Relaxed point defects in CsK2 (Fd-3m)

Each is one defect in a periodic cell, named by the atoms that it adds and removes. Nearby atoms may have rearranged, and its site needn't be the most stable one. Unless it was free, the lattice is the bulk crystal's, which may come from another functional.

Cu in place of one Cs atom (Cs15CuK32), relaxed in PBEsol:
48
Lattice="12.6363 -12.6363 0 0 12.6363 -12.6363 12.6363 0 12.6363" pbc="T T T"
K 6.46 3.1 -9.531
Cs 11.605 4.566 -8.148
Cs 4.75 10.936 -7.92
K 12.75 -0.105 -6.434
K 6.447 6.233 -6.368
K 3.258 3.087 -6.326
Cs 14.271 -4.853 -4.798
Cs 8.077 1.579 -4.828
K 15.928 0.034 -3.308
K 12.737 3.084 -3.215
K 9.613 6.24 -3.236
K 6.421 9.41 -3.219
K 9.736 -6.337 -3.05
K 6.504 -3.139 -3.095
K 3.465 0.12 -2.888
Cs 11.165 -1.638 -1.655
Cs 17.502 4.703 -1.655
Cs 11.198 10.958 -1.652
Cs 4.694 4.76 -1.547
K 15.767 -3.181 -0.164
K 9.314 3.009 -0.092
K 12.75 6.22 -0.066
K 18.991 -0.097 -0.03
K 3.424 -3.05 0.1
K 13.158 -6.924 0.362
K 13.972 -11.474 1.479
Cs 20.651 -4.843 1.504
Cs 14.237 1.502 1.519
Cs 8.077 -4.894 1.559
K 5.517 2.855 2.574
Cu 14.869 -8.672 2.74
K 12.634 -3.164 2.998
K 9.232 -0.053 2.994
K 22.214 -0.117 3.088
K 15.892 6.213 3.093
K 12.708 9.344 3.084
K 16.163 -5.848 3.337
Cs 11.058 4.567 4.624
Cs 17.53 -1.497 4.819
K 15.723 -9.445 5.923
K 9.602 -3.231 6.227
K 12.755 -0.092 6.241
K 19.19 -6.595 6.335
K 22.178 -3.282 6.28
Cs 20.604 -11.162 7.779
Cs 14.424 -4.695 7.95
K 12.714 3.006 9.424
K 22.226 -9.635 12.557

Cu in place of one K atom (Cs16CuK31), relaxed in PBEsol:
48
Lattice="12.6363 -12.6363 0 0 12.6363 -12.6363 12.6363 0 12.6363" pbc="T T T"
K 12.703 -3.045 -9.451
K 9.547 0.074 -9.409
K 6.362 3.214 -9.374
K 3.078 6.373 -9.367
Cs 11.18 4.763 -7.891
Cs 4.755 11.139 -7.907
K 9.381 9.427 -6.354
K 12.738 0.102 -6.316
K 3.073 3.206 -6.268
K 6.268 6.321 -6.261
Cs 14.097 -4.727 -4.723
Cs 7.914 1.504 -4.748
K 15.866 0.113 -3.214
K 12.773 3.256 -3.238
K 12.615 -9.468 -3.104
K 18.911 -3.201 -3.066
K 9.374 6.269 -3.07
Cs 10.944 -1.715 -1.749
Cs 4.73 4.733 -1.454
Cs 11.053 11.087 -1.412
Cs 17.257 4.644 -1.114
K 6.323 -0.096 -0.095
K 9.459 3.05 -0.059
K 9.47 -9.412 -0.006
K 12.635 -6.315 0.008
K 15.747 -3.162 0.027
K 18.959 -0.017 0.078
K 12.514 6.321 0.13
Cs 7.898 -4.757 1.463
Cs 14.056 1.554 1.591
Cs 14.392 -10.916 1.699
Cs 20.495 -4.815 1.932
K 9.416 -0.068 3.097
K 12.648 -3.219 3.173
K 19.196 -9.163 3.439
K 16.443 -5.874 3.786
Cs 17.31 -1.307 4.631
Cs 10.711 4.822 4.784
Cu 19.722 -6.312 5.555
K 21.841 -3.466 6.083
K 12.566 0.022 6.321
K 17.044 -8.446 6.95
Cs 20.648 -11.326 7.972
Cs 13.757 -4.64 8.024
K 18.331 -4.18 8.24
K 21.493 -6.756 8.835
K 15.857 -0.107 9.414
K 15.881 -3.251 12.507
